Relaxed structures: R-3c LaAlO3(01-12) on Pca21 Bi2MoO6(100)

3 cells of LaAlO3(01-12) on 1 of Bi2MoO6(100), with [2-1-10] along [001]; the film is strained by +2.3% and +1.0% in the plane and −1.0% along its normal. The learned potential PET-MAD placed the film on the substrate, for up to three pairs of terminations. DFT then relaxed up to 6 Å on each side of the interface, with the rest of the substrate held and the rest of the film rigid, and the same atoms of each slab alone.

The interface (30 Al, 28 Bi, 30 La, 14 Mo and 174 O atoms), relaxed in r2SCAN+rVV10:
276
Lattice="5.4732 0 0 0 16.1837 0 0 0 53.76" pbc="T T F"
O 1.624 3.781 7.251
O 3.43 8.178 7.358
O 3.705 16.052 7.449
O 3.981 12.137 7.63
O 0.824 13.597 7.932
O 3.804 5.355 7.96
Bi 5.026 7.144 8.09
Bi 5.065 1.064 8.494
O 0.509 10.443 8.518
Mo 2.658 4.096 8.562
Mo 5.419 12.181 8.582
Bi 2.826 14.689 8.78
Bi 2.803 9.565 8.865
O 3.338 2.436 8.959
O 1.557 4.737 9.797
O 1.487 16.095 9.782
O 4.358 8.046 9.911
O 1.954 12.257 9.891
O 1.628 8.136 10.003
O 4.222 16.116 10.1
O 4.722 12.564 10.21
O 4.208 4.489 10.448
O 0.53 2.418 10.817
O 3.418 10.359 11.103
Bi 2.562 1.271 11.178
Bi 0.109 9.263 11.315
Mo 0.1 4.115 11.447
Bi 2.722 6.794 11.445
Mo 2.841 12.104 11.389
Bi 5.439 14.885 11.56
O 3.192 13.905 11.768
O 0.62 5.869 11.862
O 2.038 3.732 12.532
O 1.507 11.815 12.516
O 1.528 0.029 12.674
O 4.361 8.111 12.697
O 4.282 0.02 12.814
O 1.613 8.12 12.803
O 4.769 3.781 13.003
O 4.203 11.854 13.099
O 3.339 5.826 13.83
O 0.512 13.889 13.76
Bi 0.076 6.828 14.037
Bi 2.755 14.916 14.019
Mo 2.839 4.055 14.085
Bi 0.018 1.268 14.246
Bi 2.813 9.356 14.227
Mo 0.102 12.129 14.18
O 0.602 10.358 14.435
O 3.249 2.294 14.504
O 1.467 4.33 15.165
O 2.032 12.403 15.262
O 1.613 8.064 15.54
O 4.35 8.064 15.462
O 1.545 16.163 15.45
O 4.282 16.163 15.552
O 4.769 12.403 15.74
O 4.203 4.33 15.837
O 0.512 2.294 16.498
O 3.339 10.358 16.567
Bi 2.755 1.268 16.756
Bi 0.076 9.356 16.774
Mo 2.839 12.129 16.822
Mo 0.102 4.055 16.917
Bi 2.813 6.828 16.965
Bi 0.018 14.916 16.983
O 0.602 5.826 17.172
O 3.249 13.889 17.241
O 1.467 11.854 17.902
O 2.032 3.781 17.999
O 1.545 0.02 18.188
O 4.35 8.12 18.199
O 4.282 0.02 18.289
O 1.613 8.12 18.277
O 4.769 3.781 18.477
O 4.203 11.854 18.574
O 0.512 13.889 19.235
O 3.339 5.826 19.304
Bi 0.076 6.828 19.512
Bi 2.755 14.916 19.493
Mo 2.839 4.055 19.559
Bi 0.018 1.268 19.72
Bi 2.813 9.356 19.702
Mo 0.102 12.129 19.654
O 0.602 10.358 19.909
O 3.249 2.294 19.979
O 1.467 4.33 20.64
O 2.032 12.403 20.736
O 1.541 16.127 20.949
O 4.399 8.114 20.978
O 4.319 16.134 21.037
O 1.671 8.061 21.059
O 4.212 4.476 21.184
O 4.741 12.403 21.166
O 0.552 2.328 22.064
Mo 0.059 4.047 22.272
Bi 2.857 1.213 22.391
Bi 2.94 6.842 22.389
Bi 0.114 9.305 22.382
O 3.4 10.47 22.405
Mo 2.69 12.155 22.387
Bi 0.069 15.038 22.508
O 0.973 5.565 22.786
O 3.34 13.695 22.959
O 1.261 11.975 23.436
O 1.556 0.04 23.646
O 4.499 7.891 23.714
O 4.324 0.161 23.777
O 4.726 3.885 23.791
O 1.665 7.912 23.761
O 2.463 2.586 24.502
Bi 0.318 6.528 24.82
Bi 0.227 1.701 24.857
O 4.195 11.861 24.917
O 3.26 5.431 25.242
O 0.839 13.841 25.423
O 1.119 10.488 25.644
Mo 0.278 12.108 25.594
Bi 2.578 15.326 25.593
Bi 2.67 8.954 25.737
Mo 2.835 3.814 25.866
O 1.01 3.968 25.974
O 0.952 0.32 26.356
O 4.222 2.623 26.391
O 0.947 7.881 26.41
O 5.433 12.186 27.357
O 2.876 4.204 27.743
O 3.067 9.485 27.74
O 3.027 14.872 27.672
La 0.05 14.854 28
La 5.459 4.053 28.082
La 0.102 9.529 28.06
O 1.347 2.746 29.533
O 1.386 13.562 29.541
O 1.362 0.02 29.561
Al 2.758 4.109 29.619
O 1.348 5.431 29.616
O 1.399 8.153 29.577
Al 2.838 9.481 29.605
O 1.398 10.812 29.583
Al 2.804 14.882 29.554
O 4.266 0.047 29.712
O 4.298 8.152 29.734
Al 0.108 1.375 29.832
O 4.231 2.746 29.751
O 4.237 5.458 29.75
O 4.267 10.829 29.791
Al 0.114 12.197 29.755
O 4.257 13.556 29.762
Al 0.124 6.805 29.856
La 2.84 1.367 31.434
La 2.84 6.804 31.449
La 2.85 12.193 31.405
O 2.658 4.078 31.492
O 2.691 9.464 31.498
O 2.675 14.898 31.48
O 0.274 1.42 31.593
La 0.099 4.088 31.603
O 0.264 6.819 31.613
La 0.127 9.508 31.592
O 0.291 12.217 31.564
La 0.116 14.857 31.566
O 4.255 0.001 33.263
O 4.136 2.695 33.282
O 4.252 5.391 33.267
O 4.137 8.09 33.3
O 4.263 10.793 33.264
O 4.14 13.487 33.275
Al 0.097 1.395 33.425
Al 2.833 4.099 33.396
Al 0.096 6.803 33.432
Al 2.844 9.502 33.397
Al 0.101 12.196 33.413
Al 2.839 14.891 33.39
O 1.533 0.118 33.511
O 1.407 2.812 33.541
O 1.533 5.513 33.511
O 1.407 8.207 33.541
O 1.533 10.907 33.511
O 1.407 13.601 33.541
La 2.846 1.406 35.268
O 5.389 1.383 35.27
La 0.09 4.106 35.272
O 3.021 4.131 35.27
La 2.846 6.801 35.268
O 5.389 6.777 35.27
La 0.09 9.501 35.272
O 3.021 9.526 35.27
La 2.846 12.195 35.268
O 5.389 12.172 35.27
La 0.09 14.896 35.272
O 3.021 14.92 35.27
O 1.404 0 37.029
O 1.53 2.7 36.999
O 1.404 5.394 37.029
O 1.53 8.095 36.999
O 1.404 10.789 37.029
O 1.53 13.49 36.999
Al 0.1 1.413 37.14
Al 2.837 4.11 37.14
Al 0.1 6.808 37.14
Al 2.837 9.505 37.14
Al 0.1 12.202 37.14
Al 2.837 14.899 37.14
O 4.144 0.125 37.282
O 4.27 2.826 37.251
O 4.144 5.52 37.282
O 4.27 8.22 37.251
O 4.144 10.914 37.282
O 4.27 13.615 37.251
O 0.285 1.444 39.01
La 2.826 1.419 39.012
La 0.109 4.114 39.009
O 2.652 4.09 39.01
O 0.285 6.839 39.01
La 2.826 6.814 39.012
La 0.109 9.508 39.009
O 2.652 9.485 39.01
O 0.285 12.233 39.01
La 2.826 12.209 39.012
La 0.109 14.903 39.009
O 2.652 14.88 39.01
O 4.266 0.013 40.739
O 4.266 5.408 40.739
O 4.266 10.803 40.739
O 4.141 2.708 40.77
O 4.141 8.102 40.77
O 4.141 13.497 40.77
Al 0.1 1.423 40.88
Al 2.837 4.121 40.88
Al 0.1 6.817 40.88
Al 2.837 9.515 40.88
Al 0.1 12.212 40.88
Al 2.837 14.91 40.88
O 1.533 0.139 40.992
O 1.407 2.833 41.022
O 1.533 5.533 40.992
O 1.407 8.227 41.022
O 1.533 10.928 40.992
O 1.407 13.622 41.022
O 5.35 1.403 42.677
La 0.088 4.129 42.705
O 5.35 6.798 42.677
La 0.088 9.524 42.705
O 5.35 12.192 42.677
La 0.088 14.918 42.705
O 3.031 4.138 42.818
O 3.031 9.533 42.818
O 3.031 14.928 42.818
La 2.817 1.433 42.851
La 2.817 6.828 42.851
La 2.817 12.222 42.851
Al 0.063 1.425 44.427
Al 0.063 6.82 44.427
Al 0.063 12.214 44.427
O 1.389 0.083 44.502
O 1.399 2.75 44.493
O 1.389 5.478 44.502
O 1.399 8.145 44.493
O 1.389 10.872 44.502
O 1.399 13.54 44.493
O 4.327 0.078 44.786
O 4.343 2.804 44.756
Al 2.981 4.133 44.753
O 4.327 5.472 44.786
O 4.343 8.198 44.756
Al 2.981 9.528 44.753
O 4.327 10.867 44.786
O 4.343 13.593 44.756
Al 2.981 14.923 44.753
La 0.418 4.12 46.243
La 0.418 9.514 46.243
La 0.418 14.909 46.243
O 2.517 4.111 46.51
O 2.517 9.506 46.51
O 2.517 14.9 46.51

The strained slab of R-3c LaAlO3(01-12) alone (30 Al, 30 La and 90 O atoms), relaxed in r2SCAN+rVV10:
150
Lattice="5.4732 0 0 0 16.1837 0 0 0 32" pbc="T T F"
O 3.234 4.108 6.62
O 3.234 9.502 6.62
O 3.234 14.897 6.62
La 5.359 4.104 6.898
La 5.359 9.498 6.898
La 5.359 14.893 6.898
O 1.375 2.757 8.335
O 1.375 8.152 8.335
O 1.375 13.546 8.335
O 1.367 0.034 8.359
Al 2.764 4.093 8.373
O 1.367 5.429 8.359
Al 2.764 9.488 8.373
O 1.367 10.823 8.359
Al 2.764 14.882 8.373
O 4.31 2.74 8.646
O 4.31 8.135 8.646
O 4.31 13.529 8.646
O 4.306 0.078 8.656
Al 0.167 1.405 8.709
O 4.306 5.473 8.656
Al 0.167 6.799 8.709
O 4.306 10.867 8.656
Al 0.167 12.194 8.709
La 2.894 1.394 10.284
O 2.668 4.092 10.311
La 2.894 6.789 10.284
O 2.668 9.486 10.311
La 2.894 12.183 10.284
O 2.668 14.881 10.311
La 0.144 4.093 10.429
La 0.144 9.487 10.429
La 0.144 14.882 10.429
O 0.37 1.426 10.461
O 0.37 6.821 10.461
O 0.37 12.216 10.461
O 4.293 0.007 12.105
O 4.179 2.704 12.123
O 4.293 5.402 12.105
O 4.179 8.098 12.123
O 4.293 10.796 12.105
O 4.179 13.493 12.123
Al 2.87 4.107 12.238
Al 2.87 9.502 12.238
Al 2.87 14.896 12.238
Al 0.15 1.407 12.28
Al 0.15 6.802 12.28
Al 0.15 12.196 12.28
O 1.577 0.121 12.368
O 1.451 2.816 12.398
O 1.577 5.516 12.368
O 1.451 8.21 12.398
O 1.577 10.911 12.368
O 1.451 13.605 12.398
La 2.89 1.409 14.125
O 5.433 1.386 14.127
La 0.134 4.11 14.129
O 3.065 4.135 14.127
La 2.89 6.804 14.125
O 5.433 6.781 14.127
La 0.134 9.504 14.129
O 3.065 9.529 14.127
La 2.89 12.198 14.125
O 5.433 12.175 14.127
La 0.134 14.899 14.129
O 3.065 14.924 14.127
O 1.448 0.003 15.886
O 1.573 2.704 15.855
O 1.448 5.398 15.886
O 1.573 8.098 15.855
O 1.448 10.793 15.886
O 1.573 13.493 15.855
Al 0.144 1.416 15.997
Al 2.88 4.113 15.997
Al 0.144 6.811 15.997
Al 2.88 9.508 15.997
Al 0.144 12.206 15.997
Al 2.88 14.902 15.997
O 4.188 0.129 16.138
O 4.314 2.829 16.108
O 4.188 5.523 16.138
O 4.314 8.224 16.108
O 4.188 10.918 16.138
O 4.314 13.618 16.108
O 0.329 1.448 17.867
La 2.87 1.423 17.869
La 0.153 4.117 17.866
O 2.696 4.094 17.867
O 0.329 6.842 17.867
La 2.87 6.817 17.869
La 0.153 9.511 17.866
O 2.696 9.488 17.867
O 0.329 12.237 17.867
La 2.87 12.212 17.869
La 0.153 14.906 17.866
O 2.696 14.883 17.867
O 4.31 0.017 19.596
O 4.184 2.711 19.627
O 4.31 5.412 19.596
O 4.184 8.105 19.627
O 4.31 10.806 19.596
O 4.184 13.5 19.627
Al 0.144 1.426 19.737
Al 2.88 4.124 19.737
Al 0.144 6.821 19.737
Al 2.88 9.518 19.737
Al 0.144 12.216 19.737
Al 2.88 14.913 19.737
O 1.577 0.142 19.849
O 1.577 5.537 19.849
O 1.577 10.931 19.849
O 1.451 2.836 19.879
O 1.451 8.231 19.879
O 1.451 13.625 19.879
O 5.394 1.407 21.533
O 5.394 6.801 21.533
O 5.394 12.196 21.533
La 0.132 4.133 21.562
La 0.132 9.527 21.562
La 0.132 14.922 21.562
La 2.861 1.437 21.708
O 3.075 4.142 21.675
La 2.861 6.831 21.708
O 3.075 9.537 21.675
La 2.861 12.226 21.708
O 3.075 14.931 21.675
Al 0.107 1.429 23.284
O 1.442 2.754 23.35
Al 0.107 6.823 23.284
O 1.442 8.148 23.35
Al 0.107 12.218 23.284
O 1.442 13.543 23.35
O 1.433 0.086 23.358
O 1.433 5.481 23.358
O 1.433 10.876 23.358
O 4.371 0.081 23.642
O 4.387 2.807 23.613
Al 3.025 4.137 23.61
O 4.371 5.476 23.642
O 4.387 8.202 23.613
Al 3.025 9.531 23.61
O 4.371 10.87 23.642
O 4.387 13.596 23.613
Al 3.025 14.926 23.61
La 0.462 4.123 25.1
La 0.462 9.518 25.1
La 0.462 14.912 25.1
O 2.561 4.114 25.367
O 2.561 9.509 25.367
O 2.561 14.903 25.367

The interface (30 Al, 28 Bi, 30 La, 14 Mo and 174 O atoms), relaxed in r2SCAN+rVV10:
276
Lattice="5.4732 0 0 0 16.1837 0 0 0 53.76" pbc="T T F"
O 1.388 3.936 7.369
O 3.586 8.004 7.45
O 0.902 16.088 7.482
O 3.848 11.896 7.832
O 0.733 13.335 7.785
O 3.807 5.182 8.063
Bi 5.079 6.893 8.277
Bi 2.241 14.816 8.348
Mo 2.512 4.048 8.648
Mo 5.298 12.094 8.735
Bi 0.128 1.257 8.939
Bi 2.868 9.384 8.944
O 0.443 10.417 8.911
O 2.944 2.338 8.985
O 1.526 4.748 9.968
O 4.346 7.994 10.03
O 1.915 12.646 9.986
O 1.623 8.059 10.149
O 1.549 16.076 10.05
O 4.31 16.15 10.105
O 4.697 12.695 10.311
O 4.221 4.329 10.526
O 0.606 2.365 11.027
O 3.387 10.49 11.023
Bi 2.805 1.182 11.367
Bi 0.122 9.237 11.406
Mo 2.813 12.214 11.436
Mo 0.114 4.093 11.564
Bi 2.712 6.739 11.606
Bi 5.445 14.879 11.636
O 0.563 5.871 11.982
O 3.238 13.934 11.978
O 2.051 3.772 12.642
O 1.498 11.825 12.554
O 1.563 0.031 12.806
O 4.346 8.113 12.808
O 4.282 0.02 12.928
O 1.613 8.12 12.917
O 4.769 3.781 13.116
O 4.203 11.854 13.213
O 3.339 5.826 13.943
O 0.512 13.889 13.874
Bi 2.755 14.916 14.132
Mo 2.839 4.055 14.198
Bi 0.076 6.828 14.151
Bi 2.813 9.356 14.341
Mo 0.102 12.129 14.293
Bi 0.018 1.268 14.359
O 0.602 10.358 14.548
O 3.249 2.294 14.618
O 1.467 4.33 15.279
O 2.032 12.403 15.376
O 4.35 8.064 15.575
O 1.545 16.163 15.564
O 1.613 8.064 15.654
O 4.282 16.163 15.665
O 4.203 4.33 15.95
O 4.769 12.403 15.853
O 0.512 2.294 16.611
O 3.339 10.358 16.681
Bi 2.755 1.268 16.869
Bi 0.076 9.356 16.888
Mo 2.839 12.129 16.935
Mo 0.102 4.055 17.03
Bi 2.813 6.828 17.078
Bi 0.018 14.916 17.097
O 0.602 5.826 17.285
O 3.249 13.889 17.355
O 1.467 11.854 18.016
O 2.032 3.781 18.113
O 1.545 0.02 18.301
O 4.35 8.12 18.312
O 4.282 0.02 18.402
O 1.613 8.12 18.391
O 4.769 3.781 18.59
O 4.203 11.854 18.687
O 0.512 13.889 19.348
O 3.339 5.826 19.418
Bi 0.076 6.828 19.625
Bi 2.755 14.916 19.606
Mo 2.839 4.055 19.672
Bi 0.018 1.268 19.834
Bi 2.813 9.356 19.815
Mo 0.102 12.129 19.768
O 0.602 10.358 20.022
O 3.249 2.294 20.092
O 1.467 4.33 20.753
O 2.032 12.403 20.85
O 4.3 16.082 21.047
O 1.625 8.092 21.125
O 4.348 8.09 21.053
O 1.547 16.152 21.135
O 4.265 4.312 21.273
O 4.772 12.404 21.317
O 0.442 2.248 22.133
Bi 2.653 1.358 22.417
Bi 0.046 9.329 22.414
O 3.287 10.481 22.352
Mo 0.1 4.073 22.465
Bi 2.775 6.817 22.5
Mo 2.756 12.212 22.459
Bi 5.404 14.945 22.502
O 0.587 5.881 22.622
O 3.362 13.913 22.833
O 1.325 12.14 23.493
O 4.329 0.213 23.663
O 1.861 3.776 23.723
O 1.462 8.012 23.769
O 4.265 8.06 23.751
O 4.617 4.008 23.898
O 1.648 0.248 24.176
O 4.08 11.929 24.567
Bi 0.038 6.663 24.788
Bi 5.397 1.559 24.943
O 2.928 5.844 25.166
O 0.594 13.909 25.324
Mo 0.093 12.192 25.438
Bi 2.963 15.137 25.419
Mo 2.441 4.107 25.508
O 0.968 10.584 25.566
O 3.347 2.571 25.659
Bi 2.444 8.962 25.737
O 0.694 3.999 25.941
O 4.622 0.191 26.317
O 0.651 7.995 26.408
O 5.105 12.253 27.174
O 2.748 4.38 27.493
O 2.457 14.996 27.517
O 2.807 9.649 27.7
La 5.447 14.864 27.884
La 5.141 4.253 27.981
La 5.317 9.699 27.968
O 1.079 2.886 29.338
Al 2.478 4.257 29.421
O 1.065 5.568 29.423
Al 2.607 15.035 29.449
O 1.121 0.153 29.469
O 1.152 8.296 29.504
Al 2.583 9.626 29.534
O 1.129 10.948 29.521
O 1.206 13.641 29.546
O 4.012 0.174 29.592
O 3.963 2.889 29.588
O 3.958 5.615 29.648
O 4.056 13.711 29.597
Al 5.319 1.503 29.683
Al 5.343 6.963 29.741
O 4.052 8.301 29.655
O 4.009 10.983 29.721
Al 5.338 12.322 29.708
La 2.588 1.517 31.299
O 2.372 4.214 31.341
La 2.588 6.942 31.341
La 2.592 12.345 31.316
O 2.445 9.608 31.409
O 2.466 15.046 31.378
O 0.017 1.584 31.454
La 5.31 4.228 31.48
O 0.027 6.927 31.497
La 5.348 9.644 31.501
O 5.472 12.364 31.489
La 5.349 15.008 31.46
O 3.995 5.524 33.145
O 4.013 0.153 33.154
O 3.88 2.842 33.154
O 3.886 8.219 33.186
O 4.012 10.926 33.18
O 3.886 13.633 33.186
Al 5.318 1.542 33.307
Al 2.574 4.239 33.277
Al 5.319 6.938 33.32
Al 2.594 9.644 33.292
Al 5.316 12.339 33.318
Al 2.596 15.039 33.282
O 1.281 0.26 33.4
O 1.155 2.954 33.43
O 1.281 5.655 33.4
O 1.155 8.349 33.43
O 1.281 11.05 33.4
O 1.155 13.744 33.43
La 2.594 1.548 35.158
O 5.137 1.525 35.159
La 5.311 4.249 35.161
O 2.769 4.274 35.159
La 2.594 6.943 35.158
O 5.137 6.92 35.159
La 5.311 9.643 35.161
O 2.769 9.668 35.159
La 2.594 12.337 35.158
O 5.137 12.314 35.159
La 5.311 15.038 35.161
O 2.769 15.063 35.159
O 1.152 0.142 36.919
O 1.278 2.843 36.888
O 1.152 5.537 36.919
O 1.278 8.237 36.888
O 1.152 10.931 36.919
O 1.278 13.632 36.888
Al 5.321 1.555 37.029
Al 2.585 4.252 37.029
Al 5.321 6.95 37.029
Al 2.585 9.647 37.029
Al 5.321 12.345 37.029
Al 2.585 15.041 37.029
O 4.018 2.968 37.141
O 4.018 8.363 37.141
O 4.018 13.757 37.141
O 3.892 0.267 37.171
O 3.892 5.662 37.171
O 3.892 11.056 37.171
O 0.033 1.587 38.9
La 2.574 1.562 38.901
O 2.4 4.233 38.899
La 5.331 4.256 38.898
O 0.033 6.981 38.9
La 2.574 6.956 38.901
O 2.4 9.627 38.899
La 5.331 9.65 38.898
O 0.033 12.376 38.9
La 2.574 12.351 38.901
O 2.4 15.022 38.899
La 5.331 15.045 38.898
O 4.014 0.156 40.628
O 4.014 5.55 40.628
O 4.014 10.945 40.628
O 3.888 2.85 40.659
O 3.888 8.244 40.659
O 3.888 13.639 40.659
Al 5.321 1.565 40.77
Al 2.585 4.263 40.77
Al 5.321 6.96 40.77
Al 2.585 9.658 40.77
Al 5.321 12.354 40.77
Al 2.585 15.052 40.77
O 1.281 0.281 40.881
O 1.155 2.975 40.911
O 1.281 5.676 40.881
O 1.155 8.37 40.911
O 1.281 11.07 40.881
O 1.155 13.764 40.911
O 5.098 1.545 42.566
La 5.309 4.272 42.594
O 5.098 6.94 42.566
La 5.309 9.666 42.594
O 5.098 12.335 42.566
La 5.309 15.061 42.594
La 2.565 1.575 42.74
O 2.779 4.281 42.707
La 2.565 6.97 42.74
O 2.779 9.675 42.707
La 2.565 12.365 42.74
O 2.779 15.07 42.707
Al 5.284 1.567 44.316
Al 5.284 6.962 44.316
Al 5.284 12.357 44.316
O 1.137 0.225 44.391
O 1.147 2.893 44.382
O 1.137 5.62 44.391
O 1.147 8.287 44.382
O 1.137 11.015 44.391
O 1.147 13.682 44.382
O 4.091 2.946 44.645
Al 2.729 4.276 44.642
O 4.091 8.341 44.645
Al 2.729 9.67 44.642
O 4.091 13.735 44.645
Al 2.729 15.065 44.642
O 4.075 0.22 44.675
O 4.075 5.615 44.675
O 4.075 11.009 44.675
La 0.166 4.262 46.132
La 0.166 9.657 46.132
La 0.166 15.051 46.132
O 2.265 4.253 46.399
O 2.265 9.648 46.399
O 2.265 15.043 46.399

The interface (30 Al, 28 Bi, 30 La, 14 Mo and 174 O atoms), relaxed in r2SCAN+rVV10:
276
Lattice="5.4732 0 0 0 16.1837 0 0 0 53.76" pbc="T T F"
O 0.641 2.631 6.726
O 3.973 4.407 6.772
Mo 5.419 3.985 7.625
Bi 2.608 1.427 7.662
O 0.845 5.534 7.818
Bi 2.945 6.802 7.856
O 1.353 0.148 8.731
O 2.049 3.17 8.871
O 4.317 8.051 8.933
O 3.936 0.397 8.998
O 1.659 8 9.009
O 4.774 3.413 9.215
O 4.006 11.87 9.38
O 0.697 13.583 9.523
O 3.322 5.587 9.59
Bi 2.605 14.966 9.994
Bi 0.158 6.933 10.21
Bi 5.423 1.206 10.348
Mo 2.899 3.902 10.33
Bi 2.876 9.364 10.332
Mo 5.433 12.153 10.316
O 0.657 10.473 10.474
O 3.328 2.275 10.961
O 1.552 4.372 11.337
O 2 12.529 11.487
O 4.366 8.083 11.642
O 1.579 16.036 11.558
O 1.621 8.087 11.701
O 4.278 16.048 11.703
O 4.264 4.445 11.94
O 4.766 12.605 11.917
O 3.389 10.415 12.638
O 0.501 2.339 12.655
Bi 2.804 1.132 12.947
Bi 0.058 9.381 12.96
Mo 2.824 12.169 12.978
Mo 0.102 4.055 13.106
Bi 2.813 6.828 13.153
Bi 0.018 14.916 13.172
O 0.602 5.826 13.361
O 3.249 13.889 13.43
O 1.467 11.854 14.091
O 2.032 3.781 14.188
O 1.545 0.02 14.376
O 4.35 8.12 14.387
O 4.282 0.02 14.477
O 1.613 8.12 14.466
O 4.769 3.781 14.666
O 4.203 11.854 14.762
O 0.512 13.889 15.423
O 3.339 5.826 15.493
Mo 2.839 4.055 15.748
Bi 0.076 6.828 15.7
Bi 2.755 14.916 15.682
Mo 0.102 12.129 15.843
Bi 0.018 1.268 15.909
Bi 2.813 9.356 15.891
O 0.602 10.358 16.098
O 3.249 2.294 16.167
O 1.467 4.33 16.828
O 2.032 12.403 16.925
O 4.35 8.064 17.125
O 1.545 16.163 17.113
O 1.613 8.064 17.203
O 4.282 16.163 17.215
O 4.769 12.403 17.403
O 4.203 4.33 17.5
O 0.512 2.294 18.161
O 3.339 10.358 18.23
Bi 2.755 1.268 18.419
Bi 0.076 9.356 18.438
Mo 2.839 12.129 18.485
Mo 0.102 4.055 18.58
Bi 2.813 6.828 18.628
Bi 0.018 14.916 18.646
O 0.602 5.826 18.835
O 3.249 13.889 18.904
O 1.467 11.854 19.566
O 2.032 3.781 19.662
O 1.545 0.02 19.851
O 1.613 8.12 19.941
O 4.35 8.12 19.862
O 4.282 0.02 19.952
O 4.769 3.781 20.14
O 4.203 11.854 20.237
O 0.512 13.889 20.898
O 3.339 5.826 20.968
Mo 2.84 4.023 21.199
Bi 0.096 6.909 21.214
Bi 2.757 14.878 21.177
Bi 0.03 1.167 21.433
Bi 2.867 9.448 21.362
Mo 0.004 12.234 21.385
O 3.294 2.302 21.608
O 0.839 10.696 21.847
O 1.351 4.185 22.201
O 4.433 8.259 22.607
O 1.526 16.041 22.648
O 1.659 8.255 22.695
O 4.279 15.999 22.718
O 4.564 12.65 22.805
O 4.034 4.363 22.981
O 1.957 13.132 23.344
O 0.34 2.328 23.678
Mo 0.071 4.147 23.806
O 3.343 10.495 23.754
O 0.602 5.896 23.88
Bi 2.878 0.997 24.058
Bi 2.937 7.111 24.094
Bi 0.241 9.441 24.122
Bi 0.154 14.797 24.233
Mo 2.915 12.109 24.478
O 1.87 3.983 25.145
O 4.367 0.001 25.426
O 1.617 8.155 25.429
O 4.436 8.171 25.378
O 4.143 13.016 25.354
O 1.572 16.066 25.404
O 4.834 4.107 25.567
O 1.831 11.666 25.785
Bi 0.171 1.504 26.235
Bi 0.192 6.643 26.258
Mo 3.047 4.072 26.416
O 3.44 2.245 26.509
O 3.338 5.92 26.462
O 2.421 4.075 28.095
O 0.194 1.189 28.298
O 0.191 6.981 28.324
O 0.29 12.18 28.351
La 2.377 12.151 28.4
La 2.738 1.35 28.698
La 2.74 6.813 28.704
O 4.057 2.707 30.085
O 4.044 5.47 30.103
O 4.02 8.143 30.142
O 3.94 10.853 30.087
Al 5.315 12.192 30.079
O 3.948 13.517 30.076
O 4.008 0.039 30.154
Al 0.001 1.347 30.186
Al 0.003 6.832 30.195
O 1.442 2.683 30.323
Al 2.751 4.08 30.298
O 1.434 5.471 30.332
O 1.444 0.026 30.352
O 1.459 8.13 30.357
Al 2.75 9.515 30.439
O 1.398 10.793 30.368
O 1.398 13.546 30.369
Al 2.742 14.832 30.434
La 0.016 4.09 31.985
La 0.007 9.539 32.012
O 5.257 12.182 32.036
La 0 14.833 32.009
O 5.307 1.389 32.063
O 2.936 4.064 32.113
O 5.306 6.791 32.066
La 2.714 12.185 32.084
La 2.762 1.385 32.188
La 2.763 6.798 32.191
O 2.941 9.461 32.189
O 2.935 14.857 32.186
O 1.429 0.093 33.847
O 1.309 2.79 33.84
O 1.426 5.478 33.827
O 1.409 10.878 33.827
O 1.292 13.577 33.848
O 1.312 8.177 33.86
Al 0.008 1.373 33.966
Al 2.743 4.081 33.979
Al 0.007 6.783 33.966
Al 2.74 9.489 34.002
Al 5.459 12.171 33.961
Al 2.74 14.859 34.002
O 4.047 2.673 34.115
O 4.173 5.367 34.084
O 4.047 8.068 34.115
O 4.173 10.762 34.084
O 4.047 13.462 34.115
O 4.173 16.156 34.084
O 0.189 1.354 35.844
La 2.73 1.379 35.845
La 0.013 4.079 35.842
O 2.556 4.102 35.843
O 0.189 6.748 35.844
La 2.73 6.773 35.845
La 0.013 9.474 35.842
O 2.556 9.497 35.843
O 0.189 12.143 35.844
La 2.73 12.168 35.845
La 0.013 14.868 35.842
O 2.556 14.891 35.843
O 4.044 0.09 37.603
O 4.17 2.785 37.572
O 4.044 5.485 37.603
O 4.17 8.179 37.572
O 4.044 10.88 37.603
O 4.17 13.574 37.572
Al 0.004 1.375 37.714
Al 2.74 4.072 37.714
Al 0.004 6.77 37.714
Al 2.74 9.467 37.714
Al 0.004 12.164 37.714
Al 2.74 14.861 37.714
O 1.437 2.659 37.825
O 1.437 8.054 37.825
O 1.437 13.449 37.825
O 1.311 5.36 37.855
O 1.311 10.755 37.855
O 1.311 16.149 37.855
La 2.75 1.371 39.582
O 5.293 1.395 39.584
O 2.925 4.041 39.584
La 5.467 4.066 39.586
La 2.75 6.766 39.582
O 5.293 6.789 39.584
O 2.925 9.435 39.584
La 5.467 9.46 39.586
La 2.75 12.161 39.582
O 5.293 12.184 39.584
O 2.925 14.83 39.584
La 5.467 14.855 39.586
O 1.433 0.077 41.312
O 1.308 2.777 41.343
O 1.433 5.471 41.312
O 1.308 8.172 41.343
O 1.433 10.866 41.312
O 1.308 13.567 41.343
Al 0.004 1.365 41.454
Al 2.74 4.062 41.454
Al 0.004 6.759 41.454
Al 2.74 9.457 41.454
Al 0.004 12.154 41.454
Al 2.74 14.851 41.454
O 4.047 2.652 41.595
O 4.173 5.346 41.565
O 4.047 8.047 41.595
O 4.173 10.741 41.565
O 4.047 13.442 41.595
O 4.173 16.136 41.565
O 2.517 4.082 43.25
O 2.517 9.476 43.25
O 2.517 14.871 43.25
La 2.729 1.356 43.278
La 2.729 6.75 43.278
La 2.729 12.145 43.278
O 0.198 1.347 43.391
La 5.457 4.052 43.425
O 0.198 6.741 43.391
La 5.457 9.447 43.425
O 0.198 12.136 43.391
La 5.457 14.841 43.425
Al 2.703 4.06 45.001
Al 2.703 9.454 45.001
Al 2.703 14.849 45.001
O 4.029 0.007 45.075
O 4.039 2.735 45.066
O 4.029 5.402 45.075
O 4.039 8.129 45.066
O 4.029 10.796 45.075
O 4.039 13.524 45.066
Al 0.148 1.352 45.327
O 1.51 2.681 45.33
Al 0.148 6.746 45.327
O 1.51 8.076 45.33
Al 0.148 12.141 45.327
O 1.51 13.47 45.33
O 1.494 0.013 45.359
O 1.494 5.407 45.359
O 1.494 10.802 45.359
La 3.058 1.365 46.816
La 3.058 6.76 46.816
La 3.058 12.155 46.816
O 5.157 1.374 47.084
O 5.157 6.769 47.084
O 5.157 12.163 47.084
